Relaxed surfaces of CaNiBN (P4/nmm)

Miller indices refer to the conventional cell with roughly a = 3.5 Å, c = 7.5 Å. A slab's termination, or an adsorbate's site, needn't be the most stable one. Unless it was free, the lattice is the bulk crystal's, which may come from another functional.

A (111) slab (10 B, 10 Ca, 10 N and 10 Ni atoms), relaxed in PBEsol:
40
Lattice="4.9281 0 0 2.4641 7.9364 0 0 0 26.0175" pbc="T T F"
B 2.464 7.889 7.75
Ca 2.464 1.299 7.911
N 4.928 1.295 7.866
Ni 3.696 6.452 8.425
Ni 6.16 6.452 8.425
Ca 4.928 3.599 8.602
N 2.464 3.6 8.654
B 2.464 4.911 9.076
B 4.928 7.199 9.815
N 2.464 0.568 10.308
Ca 4.928 0.554 10.329
Ni 3.7 5.633 10.68
Ni 6.157 5.633 10.68
Ca 2.464 2.838 11.02
N 4.928 2.859 10.993
B 4.928 4.17 11.458
B 2.464 6.348 12.199
N 2.464 7.67 12.634
Ca 4.928 7.7 12.637
Ni 3.702 4.876 13.009
Ni 6.154 4.876 13.009
N 2.464 2.083 13.383
Ca 4.928 2.053 13.381
B 2.464 3.404 13.818
B 4.928 5.582 14.559
Ca 2.464 6.914 14.998
N 4.928 6.894 15.025
Ni 3.7 4.119 15.337
Ni 6.157 4.119 15.337
N 4.928 1.249 15.709
Ca 2.464 1.262 15.688
B 4.928 2.553 16.202
B 2.464 4.842 16.941
N 2.464 6.153 17.363
Ca 4.928 6.154 17.415
Ni 1.232 3.301 17.593
Ni 3.696 3.301 17.593
Ca 4.928 0.518 18.106
N 2.464 0.521 18.151
B 2.464 1.863 18.267

A (001) slab (4 B, 4 Ca, 4 N and 4 Ni atoms), relaxed in PBEsol:
16
Lattice="3.4847 0 0 0 3.4847 0 0 0 27.7191" pbc="T T F"
Ca 0.871 0.871 7.518
N 2.614 2.614 7.541
B 2.614 2.614 8.933
Ni 2.614 0.871 10.082
Ni 0.871 2.614 10.082
B 0.871 0.871 11.242
N 0.871 0.871 12.633
Ca 2.614 2.614 12.662
Ca 0.871 0.871 15.057
N 2.614 2.614 15.086
B 2.614 2.614 16.477
Ni 2.614 0.871 17.637
Ni 0.871 2.614 17.637
B 0.871 0.871 18.786
N 0.871 0.871 20.178
Ca 2.614 2.614 20.202

A (110) slab (20 B, 20 Ca, 20 N and 20 Ni atoms), relaxed in PBEsol:
80
Lattice="4.9281 0 0 0 15.0883 0 0 0 27.3403" pbc="T T F"
Ni 1.232 0 7.673
Ni 3.696 0 7.673
B 0 1.292 8.613
Ca 2.464 2.604 8.634
N 2.464 5.073 8.641
N 0 10.016 8.641
Ca 0 12.485 8.634
B 2.464 13.796 8.613
N 0 2.664 8.716
Ca 0 5.042 8.702
Ca 2.464 10.046 8.702
N 2.464 12.424 8.716
B 2.464 6.376 8.971
B 0 8.712 8.971
Ni 1.232 0 9.978
Ni 3.696 0 9.978
Ni 1.232 7.544 10.029
Ni 3.696 7.544 10.029
B 2.464 1.159 11.142
N 2.464 2.554 11.149
N 0 12.534 11.149
B 0 13.93 11.142
Ca 0 2.557 11.162
Ca 2.464 4.93 11.234
N 0 4.982 11.184
B 0 6.368 11.234
B 2.464 8.72 11.234
N 2.464 10.106 11.184
Ca 0 10.158 11.234
Ca 2.464 12.531 11.162
Ni 1.232 0 12.413
Ni 3.696 0 12.413
Ni 1.232 7.544 12.478
Ni 3.696 7.544 12.478
B 0 1.155 13.638
Ca 2.464 2.566 13.65
Ca 0 12.522 13.65
B 2.464 13.933 13.638
N 0 2.547 13.657
Ca 0 4.978 13.691
N 2.464 4.997 13.684
B 2.464 6.389 13.703
B 0 8.699 13.703
N 0 10.091 13.684
Ca 2.464 10.11 13.691
N 2.464 12.541 13.657
Ni 1.232 0 14.863
Ni 3.696 0 14.863
Ni 1.232 7.544 14.927
Ni 3.696 7.544 14.927
B 2.464 1.176 16.106
Ca 0 2.614 16.106
Ca 2.464 12.474 16.106
B 0 13.913 16.106
N 2.464 2.562 16.156
N 0 4.99 16.191
Ca 2.464 4.987 16.178
B 0 6.386 16.198
B 2.464 8.703 16.198
Ca 0 10.101 16.178
N 2.464 10.098 16.191
N 0 12.527 16.156
Ni 1.232 0 17.312
Ni 3.696 0 17.312
Ni 1.232 7.544 17.362
Ni 3.696 7.544 17.362
B 0 1.168 18.369
B 2.464 13.92 18.369
Ca 2.464 2.502 18.638
N 2.464 4.88 18.625
N 0 10.208 18.625
Ca 0 12.586 18.638
N 0 2.471 18.699
Ca 0 4.94 18.706
B 2.464 6.252 18.728
B 0 8.836 18.728
Ca 2.464 10.148 18.706
N 2.464 12.617 18.699
Ni 1.232 7.544 19.667
Ni 3.696 7.544 19.667

A (211) slab (14 B, 14 Ca, 14 N and 14 Ni atoms), relaxed in PBEsol:
56
Lattice="7.792 0 0 -3.1168 7.7034 0 0 0 26.0012" pbc="T T F"
B 3.56 7.178 7.73
N 3.684 5.858 7.76
Ca 3.673 3.543 8.219
Ni 5.154 0.74 8.266
Ca -1.868 6.058 8.529
Ni -0.365 0.961 8.894
N 5.858 3.675 9.02
B 0.423 7.581 9.178
B 5.89 2.32 9.317
N 0.359 6.227 9.344
Ni 1.984 1.127 9.647
Ca 0.356 3.851 9.784
Ca 2.723 6.326 10.064
Ni 4.303 1.354 10.373
N 2.719 3.959 10.429
B 0.412 0.159 10.542
B 2.735 2.618 10.821
N 5.074 6.507 10.873
Ni 6.639 1.505 11.125
Ca 5.066 4.166 11.325
Ca -0.397 6.675 11.64
Ni 1.172 1.657 11.87
B 5.079 0.522 12.107
N -0.376 4.3 12.069
B -0.387 2.941 12.374
N 1.96 6.861 12.375
Ni 3.501 1.823 12.605
Ca 1.95 4.487 12.85
Ca 4.284 7 13.151
Ni 5.85 1.96 13.396
B 1.946 0.842 13.627
N 4.274 4.626 13.626
B 4.272 3.262 13.894
N -1.182 7.186 13.932
Ni 0.386 2.126 14.131
Ca -1.162 4.812 14.361
Ca 1.167 7.32 14.677
Ni 2.711 2.278 14.876
N 1.159 4.979 15.128
B 6.615 1.165 15.18
B 1.146 3.624 15.459
Ni 5.047 2.429 15.628
N 3.514 7.527 15.572
Ca 3.511 5.161 15.937
Ca -1.914 7.635 16.217
Ni -0.426 2.656 16.354
B 3.46 1.463 16.684
N -1.918 5.259 16.658
B 5.811 3.906 16.823
N 3.492 0.108 16.981
Ni 1.924 2.822 17.107
Ca 0.31 5.429 17.472
Ni 4.196 3.043 17.735
Ca 5.678 0.24 17.782
N 2.549 5.628 18.241
B 2.674 4.309 18.271

A (212) slab (16 B, 16 Ca, 16 N and 16 Ni atoms), relaxed in PBEsol:
64
Lattice="7.792 0 0 1.5584 8.1626 0 0 0 26.7347" pbc="T T F"
Ca 1.367 6.159 7.569
B 3.458 7.825 7.926
Ni 0.47 1.008 8.155
N 3.572 6.496 8.159
N 1.325 4.02 8.418
Ni 2.749 1.291 8.79
B 1.222 2.764 8.923
Ca 5.799 6.818 9.008
B 6.678 0.244 9.138
Ca 3.599 4.239 9.101
Ni 5.116 1.567 9.491
N 8.155 7.076 9.528
N 5.817 4.59 9.903
Ni 7.417 1.956 10.147
B 5.861 3.296 10.375
Ca 2.73 7.412 10.44
B 3.544 0.809 10.544
Ca 8.165 4.852 10.523
Ni 1.952 2.246 10.865
N 5.064 7.701 11.136
N 2.735 5.162 11.28
Ni 4.282 2.519 11.571
B 2.729 3.884 11.83
Ca 7.397 8.011 11.825
B 0.386 1.465 11.997
Ca 5.061 5.483 12.046
Ni 6.62 2.827 12.288
N 0.388 0.175 12.525
N 7.411 5.767 12.746
Ni 1.172 3.126 13.014
Ca 2.731 0.461 13.275
B 7.403 4.485 13.284
B 5.065 2.061 13.451
Ca 1.944 6.085 13.46
Ni 3.503 3.419 13.72
N 5.056 0.779 13.988
N 4.288 6.371 14.21
Ni 5.847 3.719 14.446
Ca 7.406 1.063 14.689
B 4.289 5.081 14.738
B 1.946 2.662 14.905
Ca 6.628 6.697 14.91
Ni 8.186 4.026 15.164
N 1.941 1.383 15.454
N 8.961 7.008 15.598
Ni 2.723 4.3 15.87
Ca 4.302 1.694 16.211
B 1.131 5.736 16.19
Ca 3.503 7.297 16.294
B 6.606 3.25 16.359
Ni 5.05 4.59 16.587
N 6.651 1.956 16.832
Ni 7.351 4.979 17.243
N 5.87 7.633 17.207
Ca 1.076 2.307 17.633
B 5.789 6.302 17.597
Ca 8.227 7.89 17.727
B 3.453 3.781 17.812
Ni 1.926 5.255 17.945
N 3.35 2.525 18.316
N 1.103 0.05 18.576
Ni 4.205 5.537 18.58
B 2.775 6.883 18.809
Ca 3.308 0.387 19.165

A (110) slab (10 B, 10 Ca, 10 N and 10 Ni atoms), relaxed in PBEsol with the first 16 atoms held:
40
Lattice="4.9281 0 0 0 7.5442 0 0 0 26.1082" pbc="T T F"
B 2.464 1.15 11.206
N 2.464 2.542 11.206
Ca 0 2.577 11.206
N 0 5.002 11.206
Ca 2.464 4.967 11.206
B 0 6.394 11.206
Ni 1.232 0 12.438
Ni 3.696 0 12.438
B 0 1.15 13.67
N 0 2.542 13.67
Ca 2.464 2.577 13.67
Ca 0 4.967 13.67
N 2.464 5.002 13.67
B 2.464 6.394 13.67
Ni 1.232 0 14.902
Ni 3.696 0 14.902
Ni 1.232 0 7.7
Ni 3.696 0 7.7
B 0 1.246 8.683
Ca 2.464 2.568 8.69
Ca 0 4.976 8.69
B 2.464 6.298 8.683
N 0 2.614 8.765
N 2.464 4.93 8.765
Ni 1.232 0 10.018
Ni 3.696 0 10.018
Ca 0 2.594 16.109
Ca 2.464 4.951 16.109
B 2.464 1.18 16.166
N 2.464 2.573 16.178
N 0 4.972 16.178
B 0 6.364 16.166
Ni 1.232 0 17.371
Ni 3.696 0 17.371
B 0 1.222 18.388
B 2.464 6.323 18.388
Ca 2.464 2.545 18.646
Ca 0 4.999 18.646
N 0 2.535 18.706
N 2.464 5.01 18.706

A (321) slab (22 B, 22 Ca, 22 N and 22 Ni atoms), relaxed in PBEsol:
88
Lattice="9.0111 0 0 2.2733 10.6048 0 0 0 25.3894" pbc="T T F"
Ca 9.147 9.351 7.522
N 7.188 8.057 7.774
N 10.524 7.469 7.897
Ni 7.058 3.374 7.971
B 2.581 8.289 8.019
B 6.011 7.546 8.13
Ca 8.479 6.118 8.237
Ni 8.428 1.474 8.317
Ca 2.885 5.511 8.404
Ni 2.897 10.088 8.725
N 9.904 4.227 8.766
B 8.782 3.442 8.887
N 4.202 3.529 8.89
B 5.398 4.179 8.851
Ni 4.335 8.143 9.073
Ca 2.192 2.211 9.169
Ca 5.483 1.489 9.454
Ni 5.668 6.126 9.547
B 7.985 0.15 9.684
N 3.457 0.239 9.756
B 4.583 10.102 9.901
N 9.057 10.06 9.851
Ni 7.007 4.155 10.134
Ca 7.086 8.823 10.18
Ca 10.46 8.063 10.417
Ni 8.342 2.15 10.563
B 4.028 6.846 10.647
N 8.459 6.778 10.657
N 2.866 6.088 10.8
B 7.296 6.043 10.873
Ni 0.652 0.163 11.042
Ca 9.844 4.797 11.151
Ca 4.168 4.078 11.349
Ni 4.289 8.752 11.492
N 2.147 2.78 11.625
B 6.692 2.807 11.655
B 0.975 2.051 11.811
N 5.519 2.069 11.819
Ni 5.646 6.733 11.964
Ca 3.482 0.793 12.144
Ca 6.855 0.062 12.299
Ni 6.989 4.732 12.472
B 2.653 9.425 12.604
N 7.096 9.374 12.608
B 5.936 8.628 12.786
N 10.504 8.679 12.781
Ni 8.338 2.716 12.917
Ca 8.472 7.386 13.091
Ca 2.834 6.655 13.245
Ni 0.67 0.715 13.426
B 5.341 5.397 13.578
N 9.808 5.379 13.57
B 8.635 4.641 13.735
N 4.169 4.668 13.765
Ni 4.3 9.301 13.897
Ca 2.148 3.37 14.04
Ca 5.483 2.651 14.238
Ni 5.664 7.285 14.347
B 8.031 1.405 14.517
N 3.45 1.36 14.589
B 2.288 0.602 14.742
N 6.869 0.67 14.732
Ni 6.985 5.298 14.826
Ca 7.141 9.99 14.973
Ca 10.514 9.23 15.209
Ni 8.32 3.293 15.255
B 4.006 7.95 15.488
N 8.544 7.993 15.539
N 2.859 7.209 15.633
B 7.342 7.298 15.705
Ni 0.648 1.322 15.842
Ca 9.844 5.959 15.936
Ca 4.124 5.237 16.22
Ni 4.254 9.91 16.316
B 0.918 3.269 16.538
N 2.114 3.919 16.499
B 6.546 4.006 16.502
N 5.423 3.221 16.623
Ni 5.692 7.965 16.664
Ca 3.431 1.937 16.986
Ni 6.899 5.974 17.073
Ca 6.849 1.33 17.153
B 2.578 10.507 17.259
Ni 8.269 4.074 17.418
B 6.008 9.764 17.371
N 7.076 10.584 17.493
N 10.412 9.996 17.615
Ca 8.453 8.702 17.867

A (312) slab (20 B, 20 Ca, 20 N and 20 Ni atoms), relaxed in PBEsol:
80
Lattice="9.0111 0 0 3.6209 9.6112 0 0 0 26.0104" pbc="T T F"
B 7.945 1.339 7.748
N 6.886 0.549 7.892
Ni 8.293 3.337 7.94
Ca 4.176 5.275 7.951
Ca 8.533 9.036 8.547
N 2.22 4.257 8.581
B 6.697 4.323 8.708
Ni 0.619 1.617 8.865
B 10.045 3.685 8.936
N 5.49 3.746 8.994
Ni 6.987 6.33 8.999
Ca 11.824 8.565 9.013
Ca 3.467 2.571 9.661
B 5.383 7.405 9.657
N 9.8 7.443 9.66
N 4.171 6.742 9.825
Ni 8.394 4.654 9.889
Ni 5.6 9.431 9.907
Ca 6.82 1.938 10.014
B 8.681 6.736 10.05
N 4.797 0.768 10.581
Ca 2.121 5.624 10.611
B 0.356 0.816 10.665
Ni 9.712 2.9 10.932
Ni 6.984 7.706 10.918
B 3.65 0.134 11.065
N 8.205 0.175 11.117
Ca 5.504 4.984 11.117
N 3.482 3.847 11.75
B 8.05 3.866 11.754
Ca 9.815 8.67 11.767
Ni 2.028 1.132 11.961
Ni 8.344 5.943 11.954
N 6.879 3.213 12.131
Ca 4.162 8.022 12.147
B 2.314 3.201 12.15
Ca 4.842 2.08 12.809
B 6.685 6.913 12.821
N 11.162 6.87 12.803
Ni 9.686 4.167 13.026
Ni 6.989 8.975 12.984
Ca 8.211 1.451 13.202
B 9.989 6.229 13.189
N 5.513 6.272 13.208
B 1.729 0.33 13.86
N 6.175 0.318 13.88
Ca 3.502 5.12 13.864
Ni 2.015 2.399 14.049
Ni 8.331 7.199 14.056
Ca 6.86 4.472 14.243
N 4.182 9.295 14.261
B 8.625 9.275 14.257
N 4.849 3.356 14.893
B 9.404 3.397 14.945
Ca 11.171 8.158 14.893
Ni 3.342 0.63 15.078
Ni 9.691 5.436 15.092
B 3.687 2.714 15.345
N 8.257 2.763 15.429
Ca 5.542 7.518 15.399
Ca 6.233 1.593 15.996
B 7.994 6.406 15.96
Ni 2.064 3.711 16.103
Ni 8.281 8.488 16.121
N 3.493 6.4 16.186
Ca 0.576 0.96 16.349
B 2.281 5.736 16.354
N 6.875 5.698 16.35
Ca 4.851 4.577 16.998
Ni 9.688 6.812 17.011
N 11.185 9.396 17.017
Ni 3.424 1.913 17.145
B 6.63 9.457 17.075
B 9.978 8.819 17.303
N 5.444 8.885 17.43
Ca 8.142 4.106 17.464
Ni 4.761 0.194 18.07
N 6.168 2.981 18.119
Ca 3.488 7.867 18.059
B 5.109 2.192 18.262

A (311) slab (20 B, 20 Ca, 20 N and 20 Ni atoms), relaxed in PBEsol:
80
Lattice="8.3101 0 0 -3.9263 10.1101 0 0 0 25.5915" pbc="T T F"
N -2.606 7.903 7.695
B 4.424 8.241 7.701
Ca 3.494 2.839 7.752
Ca -0.456 6.965 8.027
N 5.626 1.88 8.063
Ni 0.279 2.353 8.119
Ni 2.698 7.296 8.158
B 6.818 1.32 8.325
N 4.129 4.775 8.819
B 2.885 5.346 8.761
Ca -1.967 9.878 8.811
Ni 3.316 9.478 8.93
Ni 1.154 4.372 9.034
Ca 6.328 3.865 9.174
N 0.226 8.872 9.151
B 1.5 8.372 9.361
B 1.47 2.43 9.645
N 2.732 1.836 9.828
Ca 4.917 6.863 9.874
Ni -0.382 1.361 10.126
N -1.195 5.949 10.13
Ca 4.88 0.867 10.179
Ni 1.81 6.417 10.152
B 0.049 5.391 10.433
B 4.339 9.54 10.763
Ca 3.439 3.899 11.025
N -2.703 8.993 10.96
Ni 0.37 3.448 11.174
Ni 2.565 8.522 11.152
N 5.632 2.978 11.34
Ca -0.516 8.034 11.324
B 6.893 2.427 11.544
B 2.891 6.559 11.892
Ca 1.969 0.958 12.063
N 4.158 6.018 12.08
Ni 7.215 0.476 12.259
Ni 1.08 5.525 12.269
N 4.173 0.001 12.408
Ca 6.345 5.054 12.432
B 1.505 9.563 12.616
B 1.417 3.583 12.976
N 2.676 3.034 13.184
Ca 4.888 8.092 13.159
Ni -0.366 2.559 13.332
Ni 1.843 7.62 13.322
Ca 4.879 2.078 13.529
N -1.235 7.128 13.512
B 0.031 6.587 13.699
B -0.045 0.609 14.048
N 1.217 0.058 14.252
Ca 3.438 5.112 14.268
Ni 0.358 4.624 14.44
Ni 2.553 9.698 14.417
N 5.626 4.153 14.631
Ca -0.516 9.247 14.566
B 6.893 3.606 14.828
B 2.873 7.755 15.158
Ca 1.969 2.168 15.412
Ni 1.113 6.729 15.44
Ni 7.231 1.674 15.466
N 4.118 7.197 15.461
Ca -1.994 6.283 15.717
N 4.117 1.199 15.764
B 5.379 0.606 15.946
B 1.423 4.773 16.231
N 2.696 4.274 16.44
Ca -3.405 9.281 16.417
Ni 1.769 8.774 16.558
Ni -0.393 3.668 16.662
Ca 4.89 3.268 16.781
B 0.037 7.8 16.831
N -1.207 8.371 16.772
B 0.03 1.716 17.266
Ni 0.225 5.85 17.434
Ni 6.57 0.683 17.473
N 1.223 1.156 17.529
Ca 3.378 6.181 17.564
Ca 3.354 0.197 17.84
B -1.501 4.905 17.89
N 5.528 5.243 17.896

A (311) slab (20 B, 20 Ca, 20 N and 20 Ni atoms), relaxed in PBEsol:
80
Lattice="8.3101 0 0 -3.9263 10.1101 0 0 0 26.2692" pbc="T T F"
Ca -1.872 8.784 7.554
N 0.262 7.887 7.87
Ni 3.259 8.238 7.913
B 1.451 7.314 8.123
N 2.686 0.705 8.534
B 1.382 1.066 8.576
Ca 4.952 5.743 8.628
Ni 8.002 0.14 8.894
Ni 1.703 5.405 8.886
Ca 0.985 9.899 8.915
N -1.226 4.783 8.962
B -0.021 4.254 9.224
B 4.414 8.354 9.475
N -2.633 7.748 9.639
Ca 3.389 2.691 9.683
Ni 0.346 2.291 9.846
Ni 2.567 7.341 9.932
Ca -0.485 6.853 10.013
N 5.606 1.744 10.067
B 6.862 1.206 10.241
B 2.868 5.372 10.529
N 4.147 4.802 10.653
Ca -1.948 9.834 10.824
Ni 1.088 4.335 10.944
Ni 3.283 9.372 11.01
Ca 6.32 3.843 11.066
N 0.251 8.931 11.133
B 1.506 8.37 11.362
B 1.403 2.393 11.634
N 2.679 1.853 11.826
Ca 4.896 6.885 11.869
Ni -0.369 1.36 12.041
Ni 1.835 6.41 12.048
Ca 4.877 0.883 12.23
N -1.218 5.938 12.23
B 0.045 5.391 12.42
B 4.333 9.515 12.775
Ca 3.424 3.927 12.935
N -2.71 8.973 12.974
Ni 0.372 3.451 13.097
Ni 2.551 8.494 13.172
N 5.632 2.972 13.295
Ca -0.502 8.018 13.334
B 6.9 2.43 13.495
B 2.878 6.553 13.849
Ca 1.972 0.952 14.039
N 4.14 6.007 14.039
Ni 7.218 0.474 14.229
Ni 1.088 5.535 14.221
Ca 6.337 5.059 14.4
N 0.244 10.092 14.443
B 1.519 9.552 14.635
B 1.417 3.574 14.907
N 2.671 3.014 15.136
Ca 4.912 8.102 15.203
Ni -0.36 2.572 15.259
Ni 1.834 7.61 15.325
Ca 4.871 2.11 15.445
N -1.224 7.143 15.616
B 0.055 6.573 15.74
B -0.013 0.629 16.028
N 1.242 0.09 16.203
Ni 0.355 4.603 16.337
Ca 3.408 5.092 16.256
Ni 2.576 9.654 16.423
N 5.556 4.197 16.63
Ca -0.466 9.254 16.586
B 6.818 3.591 16.795
B 2.943 7.69 17.045
N 4.148 7.162 17.307
Ni 7.157 1.695 17.375
Ca 1.938 2.046 17.354
Ni 1.219 6.539 17.383
Ca -2.029 6.202 17.641
B 5.467 0.769 17.693
N 4.163 1.13 17.735
B 1.472 4.631 18.146
Ni -0.337 3.707 18.356
N 2.66 4.058 18.399
Ca 4.795 3.16 18.715
